Relaxed structures from a DFT study of La in place of Hf paired with a vacancy of O at the 180° domain wall on (010) in polar orthorhombic (Pca21) HfO2

They can include metastable forms and reference structures, such as a clean host or a free molecule. Learned potentials proposed many of the starting structures, and made any amorphous part.

The defect with the wall at one place (Hf55LaO111, charge +1), relaxed in r2SCAN+rVV10:
167
Lattice="5.0433 5.2312 0 -5.0433 5.2312 0 0.0001 0.0002 35.0619" pbc="T T T"
O -1.219 1.37 0.233
O -3.743 6.478 0.236
O 1.3 6.478 0.236
O -1.219 6.601 0.233
Hf 0.08 2.8 1.136
Hf -2.442 5.055 1.139
Hf 2.601 5.055 1.139
Hf 0.079 8.032 1.136
O -3.091 3.289 2.101
O 1.952 3.289 2.102
O -0.567 4.574 2.101
O -0.567 9.805 2.101
O -0.554 1.967 2.88
O -3.073 5.904 2.882
O 1.97 5.904 2.881
O -0.555 7.198 2.881
Hf 0.097 0.192 3.809
Hf 0.097 5.424 3.809
Hf -2.423 7.683 3.813
Hf 2.619 7.684 3.812
O -1.177 3.876 4.774
O -3.698 4.009 4.773
O 1.347 4.01 4.774
O -1.177 9.106 4.776
O -1.164 1.253 5.201
O -1.163 6.485 5.204
O -3.686 6.633 5.203
O 1.357 6.631 5.202
Hf 0.087 2.811 6.116
Hf -2.434 5.082 6.122
Hf 2.609 5.083 6.12
Hf 0.09 8.041 6.119
O -3.116 3.329 7.117
O 1.918 3.336 7.123
O -0.595 4.569 7.122
O -0.597 9.799 7.12
O -0.58 1.969 7.849
O -3.098 5.937 7.856
O 1.943 5.939 7.856
O -0.577 7.199 7.857
Hf 0.096 0.206 8.791
Hf 0.105 5.435 8.79
Hf -2.425 7.708 8.79
Hf 2.623 7.705 8.795
O -1.173 3.88 9.785
O -3.702 4.032 9.775
O 1.354 4.045 9.802
O -1.187 9.111 9.78
O -1.157 1.255 10.178
O 1.368 1.441 10.192
O -1.149 6.493 10.19
O 1.372 6.663 10.205
Hf 0.088 2.829 11.119
Hf -2.424 5.112 11.1
Hf 2.612 5.114 11.123
Hf 0.079 8.052 11.1
O -3.18 3.386 12.137
O -0.626 9.787 12.113
O 1.859 3.401 12.215
O -0.62 4.578 12.156
O -0.634 1.955 12.789
O -3.071 5.982 12.809
O 1.93 5.947 12.884
O -0.564 7.188 12.863
Hf 0.162 0.203 13.735
Hf 0.132 5.436 13.814
Hf -2.36 7.756 13.805
Hf 2.603 7.758 13.755
O -1.161 3.859 14.778
O -1.113 9.162 14.798
O -3.658 4.124 14.87
O -1.128 1.248 15.072
O 1.351 1.533 15.058
O 1.368 4.115 15.113
O -1.14 6.478 15.21
O 1.368 6.793 15.19
Hf -0.01 2.734 16.074
Hf -2.396 5.139 16.189
Hf 2.655 5.318 16.157
Hf 0.022 8.033 16.202
O -0.664 4.427 17.197
O 3.565 3.943 17.336
O -3.432 3.633 17.357
O -1.011 1.795 17.542
O -3.206 6.538 17.508
O 1.788 5.929 17.843
O -0.521 7.012 17.903
La -4.906 5.266 18.757
Hf 0.115 5.304 18.932
Hf -2.227 7.648 18.984
Hf 2.567 7.621 18.963
O 1.474 3.926 19.734
O -1.079 3.75 19.817
O -3.548 3.869 20.006
O -1.098 8.924 20.082
O -1.132 6.368 20.246
O -1.214 1.274 20.298
O 1.352 6.502 20.292
O -3.573 6.581 20.278
Hf 0.152 2.704 21.244
Hf -2.361 5.002 21.31
Hf 2.68 4.998 21.289
Hf 0.204 7.95 21.357
O 1.974 3.254 22.211
O -0.492 4.517 22.172
O -3.031 3.247 22.292
O -0.508 9.769 22.25
O -0.53 1.908 22.981
O -3.062 5.863 22.99
O 1.974 5.867 22.979
O -0.575 7.112 22.994
Hf 0.114 0.143 23.976
Hf 0.11 5.357 23.955
Hf -2.427 7.633 23.96
Hf 2.646 7.616 23.995
O 1.326 3.828 24.87
O -1.191 3.948 24.86
O 1.33 9.052 24.884
O -1.199 9.176 24.866
O -1.158 1.208 25.338
O -1.167 6.441 25.323
O 1.35 6.55 25.322
O -3.683 6.57 25.329
Hf 0.06 2.768 26.263
Hf -2.466 5.019 26.259
Hf 2.578 5.012 26.263
Hf 0.05 7.991 26.253
O -1.823 3.246 27.191
O -4.352 4.543 27.196
O 0.696 4.541 27.198
O -1.827 8.475 27.197
O 0.69 1.923 27.979
O -1.834 5.871 27.979
O 3.207 5.872 27.979
O 0.691 7.154 27.974
Hf 0.034 0.152 28.932
Hf 0.035 5.386 28.933
Hf -2.488 7.646 28.937
Hf 2.555 7.648 28.932
O 1.296 3.84 29.864
O -1.227 3.969 29.862
O 3.816 3.968 29.863
O 1.296 9.07 29.864
O -1.225 1.353 30.301
O -3.747 6.457 30.303
O 1.296 6.459 30.302
O -1.224 6.584 30.303
Hf 0.027 2.779 31.235
Hf -2.493 5.038 31.239
Hf 2.55 5.039 31.238
Hf 0.028 8.011 31.236
O -1.845 3.267 32.187
O -4.37 4.557 32.186
O 0.673 4.558 32.185
O -1.845 8.499 32.187
O 0.679 1.947 32.97
O -1.846 5.884 32.971
O 3.198 5.884 32.971
O 0.679 7.178 32.97
Hf 0.034 0.178 33.91
Hf 0.033 5.409 33.909
Hf -2.488 7.661 33.913
Hf 2.555 7.661 33.913
O -1.193 3.864 34.836
O -3.712 3.982 34.833
O 1.331 3.982 34.833
O -1.193 9.096 34.836
